Relaxed structures from a DFT study of interstitial H in amorphous In-Ga oxide (In:Ga = 2:1)

They can include metastable forms and reference structures, such as a clean host or a free molecule. Learned potentials proposed many of the starting structures, and made any amorphous part.

A periodic cell (Ga24HIn48O108, charge +1), relaxed in HSE06:
181
Lattice="13.1928 0 0 0 13.1928 0 0 0 13.1928" pbc="T T T"
O 9.226 3.167 0.107
In 1.102 6.937 0.057
O 4.583 10.514 0.09
O 3.974 2.8 0.231
O 12.275 8.168 0.214
In 8.27 9.242 0.231
In 4.709 7.118 0.347
In 11.291 12.157 0.286
Ga 0.33 1.675 0.494
O 6.611 2.591 0.63
In 3.219 11.973 0.669
In 8.059 12.294 0.739
O 9.597 0.496 0.85
O 6.655 8.008 0.834
In 0.526 9.718 0.812
Ga 10.586 4.221 0.98
O 1.724 0.327 1.116
Ga 10.653 7.548 1.105
O 5.524 5.403 1.241
Ga 5.238 3.655 1.323
In 7.515 6.105 1.265
O 4.592 0.299 1.431
O 12.313 0.655 1.546
O 1.451 2.924 1.531
O 9.706 5.903 1.627
O 7.255 10.597 1.637
In 8.361 2.101 1.818
O 3.87 8.227 1.805
O 9.425 8.894 1.947
In 5.336 9.671 1.851
O 1.887 10.885 1.879
O 12.17 10.976 1.873
O 1.067 7.755 2.112
In 3.077 1.616 2.262
O 10.335 2.866 2.317
O 12.106 4.959 2.361
O 7.362 0.24 2.469
Ga 0.522 3.993 2.66
In 0.505 12.548 2.657
O 4.327 11.34 2.816
O 4.357 3.205 2.906
O 11.377 7.7 2.864
H 11.559 4.507 3.032
Ga 5.6 12.754 3.002
Ga 11.434 1.567 3.138
In 10.947 9.862 3.107
O 7.495 6.355 3.289
O 7.387 3.135 3.36
O 1.512 5.257 3.512
In 2.743 7.738 3.51
O 12.801 2.781 3.684
In 9.619 6.439 3.732
In 13.042 6.826 3.731
In 7.973 9.793 3.668
O 9.426 11.244 3.679
O 6.088 8.875 3.775
Ga 2.763 10.886 3.819
O 2.129 0.787 3.957
O 4.246 6.365 3.98
O 4.826 0.876 4.063
Ga 5.976 6.981 4.088
O 12.402 0.212 4.185
O 9.818 1.354 4.341
Ga 5.818 2.49 4.274
O 1.057 11.357 4.303
O 6.577 11.677 4.29
In 8.347 12.915 4.431
In 3.362 4.535 4.456
O 9.7 4.512 4.456
O 3.39 9.363 4.621
Ga 8.674 2.94 4.726
O 9.108 8.165 4.808
O 11.836 9.774 4.936
O 1.159 7.606 5.135
In 0.59 1.811 5.244
O 11.479 6.429 5.233
Ga 3.394 0.384 5.322
O 7.165 1.556 5.305
O 5.234 3.919 5.262
In 5.389 10.316 5.401
In 12.567 11.613 5.514
O 3.547 11.738 5.492
O 2.321 3.143 5.579
O 6.445 6.86 5.883
In 10.995 4.512 6.045
O 7.415 9.711 6.07
In 10.839 8.373 6.176
O 12.109 2.682 6.343
Ga 7.854 7.938 6.295
In 10.406 1.11 6.528
O 9.292 3.003 6.496
O 8.828 12.85 6.494
O 4.329 1.2 6.708
O 1.704 0.792 6.764
In 5.522 5.128 6.873
O 3.655 6.102 6.944
Ga 0.849 7.66 6.935
O 11.949 13.005 6.91
In 6.371 0.707 7.017
In 2.561 10.63 7.076
Ga 2.906 2.365 7.226
O 4.572 9.743 7.244
O 10.34 10.156 7.322
O 0.529 11.062 7.314
O 9.226 7.529 7.444
O 6.367 11.852 7.353
In 8.42 11.025 7.475
O 12.382 8.213 7.639
O 7.19 4.7 7.941
O 0.752 6.065 7.865
O 4.132 3.681 8.002
In 4.097 7.843 7.978
O 2.083 8.695 7.963
O 11.142 4.74 8.075
O 1.448 3.228 8.24
In 0.437 13.018 8.233
In 12.241 3.008 8.44
In 2.474 5.074 8.416
In 8.619 3.193 8.477
In 12.002 10.151 8.524
O 7.14 1.69 8.642
O 10.329 1.83 8.612
Ga 5.17 11.175 8.596
O 3.438 11.845 8.551
O 5.895 7.132 8.708
O 8.046 9.661 9.13
In 12.331 6.064 9.185
Ga 9.299 8.168 9.184
O 12.926 1.371 9.444
Ga 6.987 5.664 9.501
O 12.038 11.965 9.608
O 3.268 1.481 9.661
O 3.025 6.837 9.697
O 8.917 12.255 9.833
In 4.714 3.025 9.87
O 5.614 12.532 9.932
In 10.677 0.337 9.995
O 10.638 6.982 10.016
O 4.981 9.935 9.987
O 1.456 12.522 10.15
Ga 3.312 12.885 10.099
In 1.428 2.391 10.17
O 8.445 4.397 10.211
O 8.028 7.114 10.204
O 10.373 9.544 10.239
O 0.068 9.698 10.219
O 12.819 4.143 10.262
In 1.626 8.3 10.336
In 6.398 8.479 10.31
In 7.355 0.475 10.371
O 5.552 4.887 10.448
O 2.957 4.159 10.633
Ga 8.914 10.638 10.742
O 0.066 7.011 10.858
Ga 0.155 11.482 10.875
Ga 4.071 5.94 10.979
O 8.978 1.624 11.196
O 6.062 2.127 11.157
In 11.657 8.345 11.405
In 9.376 6 11.486
O 5.091 7.397 11.56
O 7.361 9.961 11.648
In 5.513 11.229 11.633
O 11.375 0.391 11.938
In 7.621 3.388 11.927
O 3.824 12.805 11.926
Ga 12.481 4.245 12.048
O 1.172 2.315 12.165
O 1.722 8.723 12.436
O 6.771 12.855 12.413
O 11.017 5.244 12.581
O 7.746 5.368 12.592
O 9.738 7.844 12.641
O 13.019 11.241 12.62
Ga 10.243 1.689 12.659
O 3.115 5.947 12.698
O 9.498 11.088 12.747
In 5.218 1.124 12.804
In 2.385 3.937 12.776
O 11.882 2.822 13.143
O 0.59 4.985 13.148

A periodic cell (Ga24HIn48O108, charge +1), relaxed in r2SCAN:
181
Lattice="13.1928 0 0 0 13.1928 0 0 0 13.1928" pbc="T T T"
In 1.052 6.931 0.002
O 9.309 3.23 0.144
O 0.639 4.913 0.076
O 4.563 10.468 0.074
O 4.001 2.776 0.231
O 12.259 8.182 0.224
In 8.237 9.258 0.229
In 4.632 7.16 0.34
In 11.313 12.151 0.286
Ga 0.363 1.631 0.465
O 6.635 2.602 0.619
In 3.21 11.942 0.649
In 8.08 12.324 0.745
O 6.603 8.04 0.842
O 9.642 0.518 0.884
In 0.543 9.689 0.869
O 1.733 0.286 1.09
Ga 10.634 7.569 1.12
Ga 10.688 4.332 1.17
O 5.469 5.426 1.22
Ga 5.258 3.667 1.31
In 7.465 6.125 1.276
O 4.605 0.263 1.411
O 1.47 2.848 1.519
O 12.327 0.636 1.557
O 9.654 5.947 1.646
O 7.236 10.635 1.639
In 8.381 2.147 1.821
O 3.821 8.241 1.845
In 5.326 9.664 1.865
O 1.9 10.876 1.938
O 12.19 10.996 1.899
O 9.385 8.938 1.953
O 1.014 7.787 2.078
In 3.1 1.606 2.249
Ga 0.552 4.246 2.202
O 12.152 5.127 2.258
O 10.347 2.883 2.382
O 7.36 0.275 2.456
In 0.53 12.56 2.682
O 4.333 11.32 2.837
O 4.369 3.212 2.888
O 11.329 7.753 2.879
Ga 5.602 12.751 2.981
Ga 11.378 1.497 3.079
In 10.948 9.879 3.118
O 7.351 3.171 3.337
O 1.595 5.285 3.32
O 7.453 6.408 3.3
O 12.797 2.908 3.54
In 2.658 7.702 3.529
In 12.957 6.719 3.647
In 9.594 6.444 3.744
In 7.978 9.799 3.66
O 9.444 11.273 3.697
H 12.161 3.592 3.805
O 6.05 8.924 3.82
Ga 2.75 10.858 3.812
O 2.092 0.815 3.939
O 4.789 0.876 4.025
O 4.229 6.393 4.005
Ga 5.941 7.025 4.115
O 12.413 0.316 4.199
Ga 5.779 2.503 4.239
O 9.794 1.352 4.343
O 6.594 11.709 4.28
In 3.336 4.546 4.412
O 1.063 11.411 4.363
In 8.34 12.935 4.427
O 9.565 4.538 4.527
O 3.237 9.339 4.715
Ga 8.601 2.943 4.75
O 9.089 8.187 4.816
O 11.872 9.772 4.94
O 1.073 7.463 5.113
In 0.587 1.861 5.221
O 5.211 3.924 5.246
O 11.406 6.437 5.24
Ga 3.37 0.376 5.311
O 7.139 1.587 5.28
In 5.431 10.385 5.446
In 12.542 11.622 5.54
O 3.577 11.739 5.466
O 2.296 3.167 5.576
O 6.425 6.892 5.91
In 10.855 4.583 6.125
O 7.441 9.739 6.09
In 10.837 8.386 6.171
O 12.092 2.757 6.266
Ga 7.85 7.957 6.316
In 10.401 1.126 6.523
O 9.26 2.981 6.52
O 8.765 12.905 6.531
O 1.714 0.789 6.732
O 4.338 1.201 6.676
In 5.532 5.122 6.864
O 3.636 6.077 6.919
Ga 0.813 7.597 6.918
O 11.96 13.042 6.921
In 6.387 0.705 7.009
In 2.539 10.548 6.967
Ga 2.918 2.353 7.209
O 4.578 9.718 7.239
O 10.362 10.205 7.292
O 0.517 11.041 7.32
O 6.32 11.834 7.311
O 9.234 7.524 7.458
In 8.428 11.053 7.506
O 12.364 8.179 7.662
O 7.22 4.702 7.937
O 0.725 6.013 7.883
In 4.099 7.817 7.948
O 2.062 8.645 7.92
O 4.142 3.67 7.971
O 1.432 3.201 8.222
O 11.101 4.72 8.155
In 0.483 12.993 8.233
In 12.287 3.015 8.4
In 2.48 5.051 8.419
In 8.639 3.19 8.518
In 12.008 10.136 8.533
O 3.383 11.807 8.502
O 10.346 1.836 8.611
Ga 5.124 11.152 8.569
O 7.08 1.729 8.663
O 5.91 7.116 8.701
O 8.047 9.658 9.132
In 12.347 6.046 9.249
Ga 9.308 8.158 9.202
O 12.919 1.357 9.424
Ga 7.017 5.665 9.503
O 3.305 1.459 9.59
O 12.061 11.954 9.628
O 3.042 6.826 9.68
In 4.796 2.983 9.806
O 8.924 12.26 9.795
O 5.585 12.531 9.894
In 10.721 0.356 10.007
O 4.946 9.922 9.979
O 10.664 6.989 10.056
Ga 3.35 12.864 10.058
In 1.455 2.339 10.151
O 8.471 4.407 10.236
O 8.047 7.116 10.225
O 10.381 9.556 10.223
O 0.085 9.679 10.233
O 1.475 12.55 10.177
O 12.854 4.132 10.308
In 6.4 8.481 10.295
In 7.365 0.473 10.373
O 5.579 4.868 10.432
In 1.673 8.304 10.35
O 2.989 4.128 10.585
Ga 8.922 10.654 10.745
Ga 0.187 11.475 10.89
Ga 4.105 5.926 10.954
O 0.117 6.986 10.951
O 9.008 1.628 11.226
O 6.094 2.119 11.166
In 11.671 8.378 11.42
In 9.401 5.995 11.54
O 5.098 7.394 11.554
O 7.353 9.974 11.635
In 5.501 11.22 11.623
O 3.834 12.793 11.907
O 11.42 0.415 11.959
In 7.664 3.388 11.961
O 1.241 2.26 12.146
Ga 12.486 4.229 12.092
O 6.788 12.841 12.39
O 1.767 8.735 12.455
O 11.071 5.275 12.645
O 7.722 5.389 12.599
O 3.09 5.944 12.64
O 13.05 11.221 12.638
Ga 10.296 1.734 12.696
In 2.445 3.906 12.707
O 9.723 7.867 12.652
O 9.506 11.106 12.719
In 5.23 1.111 12.793
O 11.962 2.795 13.184

A periodic cell (Ga24HIn48O108, charge +1), relaxed in HSE06:
181
Lattice="13.1928 0 0 0 13.1928 0 0 0 13.1928" pbc="T T T"
O 11.957 2.8 0.001
In 1.067 6.937 0.027
O 0.648 4.93 0.065
O 4.576 10.494 0.08
O 4.01 2.798 0.204
O 9.303 3.222 0.172
O 12.256 8.184 0.219
In 8.249 9.252 0.233
In 4.68 7.123 0.346
In 11.297 12.147 0.269
Ga 0.362 1.646 0.468
O 6.641 2.59 0.624
In 3.224 11.955 0.662
O 6.632 8.022 0.84
In 0.529 9.699 0.839
In 8.07 12.312 0.757
O 9.62 0.513 0.888
O 1.73 0.295 1.098
Ga 10.64 7.573 1.13
Ga 10.689 4.321 1.174
O 5.508 5.405 1.227
Ga 5.263 3.652 1.306
In 7.496 6.12 1.269
O 4.594 0.288 1.418
O 12.32 0.633 1.539
O 1.476 2.856 1.516
O 7.229 10.616 1.632
O 9.674 5.948 1.663
In 8.377 2.129 1.83
O 3.851 8.212 1.821
In 5.319 9.659 1.852
O 1.891 10.877 1.894
O 12.176 10.995 1.878
O 9.395 8.935 1.95
O 1.031 7.783 2.07
Ga 0.559 4.245 2.211
In 3.087 1.603 2.255
O 12.162 5.123 2.261
O 10.345 2.871 2.393
O 7.355 0.252 2.472
In 0.514 12.548 2.643
O 4.321 11.327 2.817
O 4.372 3.19 2.878
O 11.345 7.772 2.882
Ga 5.596 12.745 2.992
Ga 11.381 1.489 3.077
In 10.941 9.894 3.111
O 1.608 5.283 3.312
O 7.467 6.383 3.29
O 7.364 3.125 3.363
O 12.798 2.907 3.535
In 2.681 7.687 3.502
In 12.964 6.734 3.64
In 7.97 9.781 3.643
O 9.408 11.257 3.672
H 12.159 3.592 3.775
In 9.6 6.432 3.754
O 6.066 8.893 3.792
Ga 2.744 10.855 3.8
O 2.105 0.826 3.952
O 4.8 0.864 4.047
O 4.234 6.372 4.002
Ga 5.954 6.996 4.101
O 12.435 0.319 4.175
Ga 5.793 2.479 4.261
O 1.05 11.399 4.304
O 6.566 11.683 4.292
O 9.791 1.33 4.352
In 3.344 4.521 4.373
In 8.325 12.91 4.439
O 9.56 4.535 4.552
O 3.309 9.33 4.629
Ga 8.624 2.919 4.761
O 9.086 8.178 4.811
O 11.818 9.828 4.947
O 1.085 7.474 5.093
In 0.588 1.865 5.212
O 5.195 3.903 5.247
O 11.404 6.434 5.226
Ga 3.369 0.369 5.314
O 7.14 1.562 5.317
In 5.389 10.324 5.402
In 12.58 11.64 5.523
O 3.536 11.725 5.474
O 2.285 3.186 5.561
O 6.434 6.862 5.895
In 10.876 4.575 6.114
O 7.403 9.713 6.088
In 10.83 8.394 6.16
O 12.097 2.754 6.261
Ga 7.845 7.941 6.306
In 10.39 1.105 6.532
O 9.274 2.968 6.532
O 8.819 12.847 6.503
O 1.696 0.814 6.739
O 4.313 1.201 6.686
In 5.519 5.107 6.854
Ga 0.828 7.626 6.903
O 11.974 13.05 6.892
In 6.349 0.712 7.031
O 3.663 6.094 6.965
In 2.561 10.603 7.053
Ga 2.899 2.382 7.19
O 4.579 9.743 7.239
O 10.335 10.164 7.332
O 0.533 11.075 7.314
O 6.357 11.858 7.351
O 9.227 7.53 7.451
In 8.412 11.022 7.475
O 12.38 8.228 7.603
O 7.185 4.69 7.944
O 0.744 6.073 7.92
O 2.081 8.674 7.895
O 4.127 3.664 7.987
In 4.109 7.843 7.964
O 11.146 4.721 8.129
O 1.429 3.234 8.22
In 0.464 13.016 8.23
In 12.276 3.001 8.389
In 2.481 5.074 8.421
In 8.618 3.18 8.513
In 12.011 10.144 8.512
O 3.429 11.838 8.539
O 10.348 1.826 8.62
Ga 5.164 11.176 8.593
O 7.127 1.69 8.657
O 5.911 7.149 8.716
O 8.058 9.67 9.14
Ga 9.31 8.166 9.192
In 12.354 6.023 9.263
O 12.935 1.373 9.421
Ga 7.001 5.671 9.498
O 12.051 11.959 9.608
O 3.282 1.478 9.659
O 3.034 6.866 9.692
In 4.742 3.017 9.849
O 8.933 12.278 9.861
O 5.614 12.538 9.931
In 10.705 0.348 10.014
O 10.665 6.98 10.042
O 4.987 9.939 9.986
Ga 3.325 12.882 10.092
In 1.438 2.387 10.15
O 8.454 4.403 10.224
O 8.05 7.113 10.215
O 10.377 9.543 10.246
O 0.076 9.675 10.206
O 1.464 12.518 10.153
O 12.839 4.127 10.316
In 6.415 8.487 10.307
In 7.365 0.482 10.392
O 5.545 4.897 10.419
In 1.637 8.292 10.356
O 2.956 4.158 10.582
Ga 8.922 10.648 10.745
O 0.094 6.987 10.947
Ga 0.17 11.463 10.869
Ga 4.099 5.97 10.956
O 8.984 1.651 11.249
O 6.081 2.141 11.163
In 11.654 8.355 11.422
In 9.398 5.993 11.526
O 5.111 7.411 11.567
O 7.366 9.971 11.647
In 5.515 11.228 11.633
O 3.833 12.796 11.922
O 11.387 0.419 11.957
In 7.68 3.377 11.964
O 1.225 2.29 12.145
Ga 12.486 4.232 12.103
O 1.733 8.73 12.443
O 6.782 12.852 12.416
O 11.053 5.256 12.637
O 7.746 5.37 12.601
O 3.108 5.947 12.648
O 13.016 11.214 12.611
Ga 10.28 1.733 12.711
In 2.445 3.918 12.703
O 9.725 7.85 12.66
In 5.23 1.118 12.793
O 9.5 11.105 12.751

A periodic cell (Ga24HIn48O108, charge -1), relaxed in r2SCAN:
181
Lattice="13.1928 0 0 0 13.1928 0 0 0 13.1928" pbc="T T T"
In 1.201 6.935 0.049
O 9.291 3.283 0.149
O 12.402 8.089 0.111
O 4.536 10.497 0.063
O 3.966 2.794 0.24
In 8.294 9.247 0.298
In 11.325 12.192 0.272
In 4.681 7.143 0.376
Ga 0.311 1.695 0.485
O 6.61 2.625 0.617
In 3.209 11.976 0.672
In 8.078 12.324 0.718
O 9.602 0.527 0.805
In 0.538 9.695 0.797
Ga 10.876 7.131 0.924
O 6.609 8.043 0.852
O 1.741 0.32 1.136
Ga 5.221 3.672 1.341
Ga 10.695 4.231 1.261
O 5.505 5.418 1.26
In 7.485 6.14 1.349
O 4.612 0.297 1.424
O 12.326 0.636 1.521
O 1.414 2.942 1.49
O 7.166 10.704 1.592
O 9.61 5.827 1.734
In 8.361 2.134 1.798
O 3.813 8.264 1.836
In 5.321 9.685 1.846
O 12.156 10.935 1.834
O 1.872 10.868 1.904
O 12.209 5.081 2.145
O 1.048 7.755 2.074
O 9.166 8.948 2.129
In 3.057 1.646 2.254
O 10.346 2.731 2.331
O 7.372 0.278 2.455
Ga 0.416 4 2.617
O 11.347 7.682 2.651
In 0.496 12.515 2.659
O 4.304 11.351 2.814
O 4.346 3.208 2.919
In 10.88 9.765 3.026
Ga 5.621 12.745 2.977
Ga 11.44 1.524 3.196
O 7.355 3.174 3.327
O 7.368 6.443 3.383
O 1.488 5.189 3.522
In 2.639 7.756 3.533
In 12.939 6.704 3.598
O 12.813 2.734 3.683
In 7.974 9.807 3.703
O 9.477 11.29 3.731
In 9.524 6.426 3.816
O 5.995 8.961 3.806
Ga 2.77 10.896 3.839
O 2.15 0.833 3.997
O 4.845 0.865 4.047
O 4.152 6.383 3.95
O 12.37 0.153 4.165
Ga 5.789 2.511 4.237
Ga 5.838 7.077 4.163
O 9.71 4.416 4.346
O 6.608 11.701 4.292
O 9.82 1.344 4.406
O 1.087 11.42 4.37
In 8.372 12.934 4.414
In 3.278 4.59 4.585
Ga 8.631 2.938 4.725
O 9.244 8.292 4.743
O 3.22 9.361 4.752
O 11.932 9.681 4.799
O 1.052 7.507 5.067
O 5.218 3.932 5.242
O 11.434 6.432 5.168
Ga 3.451 0.385 5.317
O 7.159 1.591 5.274
In 0.623 1.836 5.276
In 5.49 10.348 5.492
In 12.453 11.55 5.478
O 3.623 11.742 5.483
O 2.312 3.147 5.726
H 8.431 6.153 5.803
In 10.972 4.492 5.958
O 6.081 7.081 6.019
In 10.88 8.404 6.134
O 7.47 9.57 6.062
Ga 7.941 7.67 6.207
O 12.123 2.683 6.363
O 9.258 3.017 6.494
In 10.376 1.131 6.562
O 8.716 12.88 6.559
O 4.385 1.171 6.721
O 1.726 0.77 6.806
In 5.524 5.105 6.862
O 3.547 5.964 6.855
Ga 0.84 7.537 6.876
In 2.535 10.515 6.922
O 11.917 13.003 6.868
In 6.47 0.655 7.006
O 10.503 10.327 7.168
Ga 2.947 2.287 7.33
O 4.575 9.697 7.258
O 0.511 11.02 7.269
O 6.328 11.762 7.293
In 8.462 10.924 7.395
O 9.323 7.731 7.506
O 12.388 8.142 7.659
O 0.705 5.924 7.781
In 4.151 7.731 7.775
O 2.098 8.587 7.846
O 4.153 3.675 8.008
O 7.184 4.719 7.971
O 11.047 4.768 8
In 0.402 12.978 8.156
O 1.427 3.124 8.406
In 12.258 3.09 8.462
In 8.659 3.259 8.491
In 2.433 5.001 8.481
In 12.053 10.132 8.52
O 3.361 11.733 8.532
O 7.129 1.737 8.642
O 10.3 1.865 8.618
Ga 5.126 11.119 8.563
O 5.864 7.1 8.773
In 12.244 6.134 9.082
Ga 9.304 8.219 9.248
O 8.089 9.753 9.173
O 12.792 1.329 9.391
O 3.375 1.459 9.539
Ga 7.007 5.696 9.529
O 3.074 6.799 9.636
O 12.091 11.969 9.606
In 4.797 3.041 9.852
O 8.961 12.324 9.907
O 5.564 12.559 9.865
In 10.741 0.384 9.999
O 4.976 9.963 10.025
Ga 3.465 12.862 10.019
O 10.613 7.011 10.083
In 1.425 1.958 10.183
O 8.487 4.468 10.24
O 8.023 7.175 10.242
O 10.439 9.601 10.225
O 0.231 9.79 10.162
O 1.499 12.752 10.173
O 12.511 4.251 10.268
In 1.729 8.312 10.275
In 6.369 8.492 10.34
In 7.38 0.52 10.368
O 5.641 4.88 10.529
O 3.063 4.189 10.626
O 0.099 7.078 10.682
Ga 8.944 10.687 10.782
Ga 0.25 11.552 10.853
Ga 4.105 5.925 10.969
O 8.979 1.719 11.231
O 6.093 2.134 11.169
In 11.74 8.384 11.361
In 9.367 6.051 11.555
O 5.058 7.419 11.575
In 5.535 11.246 11.647
O 7.385 9.965 11.682
O 3.839 12.828 11.903
O 11.423 0.47 11.951
In 7.637 3.452 11.965
O 1.212 2.221 12.144
Ga 12.389 4.368 12.064
O 1.799 8.733 12.395
O 6.788 12.873 12.366
O 7.709 5.449 12.628
O 13.085 11.276 12.595
Ga 10.267 1.781 12.672
In 2.389 3.906 12.688
O 3.146 5.935 12.714
O 9.787 7.876 12.732
O 9.539 11.096 12.738
In 5.224 1.14 12.805
O 11.052 5.48 12.796
O 0.653 5.011 12.943
O 11.903 2.896 13.149

A periodic cell (Ga24HIn48O108, charge -1), relaxed in HSE06:
181
Lattice="13.1928 0 0 0 13.1928 0 0 0 13.1928" pbc="T T T"
O 12.409 8.023 0.117
O 4.575 10.556 0.09
In 11.248 12.193 0.127
O 3.959 2.813 0.249
O 9.273 3.272 0.204
In 1.26 6.915 0.186
In 8.27 9.226 0.297
Ga 0.324 1.691 0.455
In 4.7 7.111 0.454
In 0.44 9.755 0.455
O 6.595 2.619 0.644
O 9.561 0.497 0.742
In 3.213 11.998 0.683
In 8.046 12.297 0.727
O 6.614 8.018 0.882
Ga 10.859 7.076 0.952
O 1.788 0.34 1.21
O 12.34 0.55 1.287
Ga 10.688 4.144 1.296
O 5.528 5.402 1.329
Ga 5.202 3.662 1.369
In 7.497 6.124 1.391
O 4.617 0.321 1.459
O 1.377 2.938 1.481
O 7.167 10.662 1.597
O 1.726 10.843 1.583
O 12.05 10.811 1.583
In 8.346 2.092 1.805
O 9.605 5.769 1.761
O 3.821 8.287 1.863
In 5.3 9.711 1.867
O 9.182 8.884 2.1
O 12.186 4.922 2.215
O 1.122 7.464 2.184
In 3.028 1.649 2.33
O 10.357 2.597 2.335
In 0.365 12.341 2.402
O 7.383 0.245 2.469
Ga 0.334 3.799 2.723
O 11.368 7.61 2.662
O 4.217 11.384 2.805
O 4.332 3.208 2.946
In 10.889 9.747 2.95
Ga 5.603 12.769 3.002
Ga 11.376 1.328 3.198
O 7.373 3.136 3.345
O 7.378 6.468 3.413
In 12.963 6.58 3.616
In 2.652 7.834 3.58
O 12.841 2.388 3.702
In 7.973 9.704 3.674
O 9.404 11.193 3.709
O 11.956 12.846 3.711
O 1.353 4.903 3.755
In 9.556 6.392 3.818
O 5.976 8.968 3.834
O 4.125 6.406 3.986
Ga 2.835 11.018 3.998
O 4.871 0.877 4.093
O 2.225 1.098 4.192
Ga 5.832 7.069 4.191
O 1.128 11.567 4.18
Ga 5.815 2.51 4.277
O 9.731 4.385 4.348
O 6.565 11.709 4.294
In 8.386 12.863 4.417
O 9.801 1.301 4.453
In 3.291 4.591 4.609
Ga 8.654 2.905 4.732
O 9.247 8.244 4.74
O 11.943 9.695 4.714
O 3.178 9.423 4.814
O 1.072 7.45 5.05
O 5.242 3.953 5.248
O 11.434 6.428 5.175
O 7.185 1.577 5.304
In 12.493 11.575 5.331
Ga 3.489 0.475 5.416
In 0.767 2.123 5.451
In 5.575 10.368 5.562
O 3.622 11.818 5.571
H 8.493 6.103 5.864
O 2.404 3.327 5.991
In 10.92 4.54 6.005
O 6.125 7.061 6.035
In 10.905 8.448 6.076
O 7.514 9.558 6.064
Ga 7.981 7.634 6.209
O 12.205 2.871 6.4
O 12.109 0.045 6.54
O 9.271 3.018 6.507
In 10.37 1.137 6.565
O 8.781 12.832 6.552
O 4.477 1.222 6.79
Ga 0.866 7.515 6.847
O 1.817 0.874 6.893
In 5.529 5.095 6.888
O 3.585 5.989 6.894
In 6.53 0.656 7.039
In 2.569 10.522 7.009
O 10.594 10.373 7.128
O 0.542 11.095 7.123
O 4.61 9.711 7.281
O 6.376 11.764 7.309
In 8.537 10.885 7.374
Ga 3.058 2.298 7.504
O 9.357 7.807 7.495
O 12.406 8.154 7.578
O 0.685 5.937 7.797
In 4.162 7.746 7.797
O 2.132 8.569 7.779
O 7.181 4.739 8.004
O 10.963 4.787 8.038
In 0.386 13.039 8.029
O 4.208 3.738 8.12
O 1.427 3.176 8.523
In 12.258 3.153 8.499
In 8.671 3.285 8.507
In 2.427 5.026 8.454
In 12.164 10.101 8.45
O 7.238 1.704 8.649
O 10.31 1.862 8.593
Ga 5.177 11.138 8.587
O 3.412 11.747 8.562
O 5.835 7.127 8.825
In 12.177 6.175 9.039
O 8.148 9.794 9.17
O 12.776 1.342 9.322
Ga 9.277 8.224 9.251
O 12.124 11.998 9.423
O 3.397 1.519 9.522
Ga 6.977 5.707 9.558
O 3.034 6.807 9.667
In 10.754 0.364 9.926
O 0.572 9.985 9.862
O 5.585 12.589 9.876
In 4.752 3.128 9.989
O 5.024 9.994 10.044
O 8.977 12.35 9.963
Ga 3.516 12.917 10.009
O 10.515 6.971 10.078
O 1.535 12.867 10.119
In 1.397 1.908 10.184
O 10.484 9.6 10.232
O 12.422 4.324 10.271
O 8.45 4.472 10.264
O 7.983 7.197 10.263
In 1.695 8.311 10.256
In 7.392 0.547 10.399
In 6.318 8.468 10.424
O 13.142 7.27 10.525
O 5.63 4.947 10.606
O 3.066 4.245 10.71
Ga 0.305 11.614 10.675
Ga 8.951 10.683 10.777
Ga 4.054 5.958 11.028
O 6.071 2.146 11.194
O 8.915 1.795 11.255
In 11.56 8.28 11.432
In 9.32 6.016 11.564
O 4.981 7.458 11.647
O 7.379 9.942 11.679
In 5.544 11.271 11.656
O 11.352 0.503 11.857
O 3.845 12.858 11.899
In 7.619 3.449 12.002
O 1.216 2.22 12.132
Ga 12.351 4.398 12.07
O 1.753 8.653 12.35
O 12.925 11.256 12.33
O 6.775 12.884 12.385
Ga 10.234 1.791 12.649
In 2.36 3.907 12.725
O 7.699 5.435 12.67
O 9.772 7.848 12.749
O 9.487 11.071 12.715
In 5.213 1.151 12.837
O 0.652 5.062 12.84
O 11.021 5.497 12.812
O 3.155 5.925 12.822
O 11.869 2.914 13.125
